Relaxed crystal structures

V54O (P-4m2), no spin, relaxed in r2SCAN:
{"group": "P-4m2", "cell": {"a": 9.016, "c": 8.918}, "sites": [["O", "1a", 0, 0, 0], ["V", "4j", 0.1927, 0, 0.0848], ["V", "4j", 0.1663, 0, 0.4165], ["V", "4j", 0.1741, 0, 0.7423], ["V", "8l", 0.1684, 0.3374, 0.0848], ["V", "8l", 0.1642, 0.3329, 0.4175], ["V", "8l", 0.1697, 0.3369, 0.747], ["V", "2g", 0, 0.5, 0.9167], ["V", "2g", 0, 0.5, 0.5844], ["V", "2g", 0, 0.5, 0.25], ["V", "4k", 0.335, 0.5, 0.9162], ["V", "4k", 0.3313, 0.5, 0.5844], ["V", "4k", 0.3335, 0.5, 0.2494]]}

HeV54 (P-4m2), no spin, relaxed in r2SCAN:
{"group": "P-4m2", "cell": {"a": 8.959, "c": 9}, "sites": [["He", "1a", 0, 0, 0], ["V", "4j", 0.1855, 0, 0.0959], ["V", "4j", 0.1662, 0, 0.4175], ["V", "4j", 0.1733, 0, 0.7412], ["V", "8l", 0.167, 0.3343, 0.0841], ["V", "8l", 0.1659, 0.3344, 0.4172], ["V", "8l", 0.1668, 0.3348, 0.7489], ["V", "2g", 0, 0.5, 0.9174], ["V", "2g", 0, 0.5, 0.5818], ["V", "2g", 0, 0.5, 0.25], ["V", "4k", 0.3343, 0.5, 0.9183], ["V", "4k", 0.3326, 0.5, 0.5841], ["V", "4k", 0.3335, 0.5, 0.2486]]}
